Relaxed point defects in Ca2TiHfO6 (P21/m)

Each is one defect in a periodic cell, named by the atoms that it adds and removes. Nearby atoms may have rearranged, and its site needn't be the most stable one. Unless it was free, the lattice is the bulk crystal's, which may come from another functional.

One O vacancy (Ca16Hf8O47Ti8, net moment 1.8 μB), relaxed in r2SCAN:
79
Lattice="-10.9048 0 -0.0156 -5.4409 7.8228 -5.6065 0 -15.6456 0" pbc="T T T"
Hf -13.612 -7.817 -5.612
Hf -13.612 -3.918 -5.612
O -13.08 -1.959 -5.425
O -7.616 -1.955 -5.417
O -13.08 5.87 -5.425
O -7.616 5.866 -5.417
Ca -10.943 -5.867 -5.295
Ca -5.516 -5.867 -5.326
Ca -10.963 1.956 -5.321
Ca -5.52 1.956 -5.311
O -9.794 -8.188 -4.406
O -4.379 -8.176 -4.389
O -4.379 -3.558 -4.389
O -9.794 -3.546 -4.406
O -9.827 -0.383 -4.427
O -4.367 -0.391 -4.409
O -9.827 4.295 -4.427
O -4.367 4.303 -4.409
O -12.452 -7.433 -3.935
O -6.954 -7.375 -3.941
O -6.954 -4.359 -3.941
O -12.452 -4.301 -3.935
O -12.469 0.389 -3.937
O -7.042 0.421 -3.945
O -12.469 3.523 -3.937
O -7.042 3.491 -3.945
Ca -13.661 -9.791 -3.052
Ca -8.326 -9.826 -3.072
Ca -13.661 -1.943 -3.052
Ca -8.326 -1.908 -3.072
O -10.419 1.956 -2.975
O -4.941 1.956 -2.961
O -10.408 -5.867 -2.945
Ti -5.516 -8.041 -2.81
Ti -10.884 -7.816 -2.806
Ti -10.884 -3.918 -2.806
Ti -5.516 -3.693 -2.81
Ti -10.902 0.011 -2.821
Ti -5.43 0.072 -2.812
Ti -5.43 3.839 -2.812
Ti -10.902 3.901 -2.821
O -11.359 -9.781 -2.675
O -11.359 -1.953 -2.675
O -6.013 -9.803 -2.636
Ca -8.073 -5.867 -2.561
Ca -2.57 -5.867 -2.552
O -6.013 -1.931 -2.636
Ca -8.117 1.956 -2.557
Ca -2.622 1.956 -2.554
O -9.332 -11.368 -1.686
O -3.862 -11.328 -1.67
O -9.326 -8.226 -1.689
O -3.903 -8.228 -1.701
O -9.326 -3.509 -1.689
O -3.903 -3.506 -1.701
O -9.332 -0.366 -1.686
O -3.862 -0.406 -1.67
O -11.97 -12.114 -1.218
O -6.524 -12.131 -1.189
O -11.983 -7.446 -1.221
O -6.525 -7.417 -1.23
O -11.983 -4.288 -1.221
O -6.525 -4.317 -1.23
O -11.97 0.38 -1.218
O -6.524 0.397 -1.189
Ca -10.832 -9.775 -0.338
Ca -5.382 -9.831 -0.278
O -3.288 -5.867 -0.253
Ca -10.832 -1.96 -0.338
Ca -5.382 -1.903 -0.278
O -8.731 -13.69 -0.161
O -3.254 -13.69 -0.195
O -8.724 -5.867 -0.188
Hf -2.714 -11.734 -0.009
Hf -8.175 -7.822 -0.015
Hf -2.734 -7.819 -0.009
Hf -8.175 -3.912 -0.015
Hf -2.734 -3.915 -0.009
Hf -2.714 0 -0.009
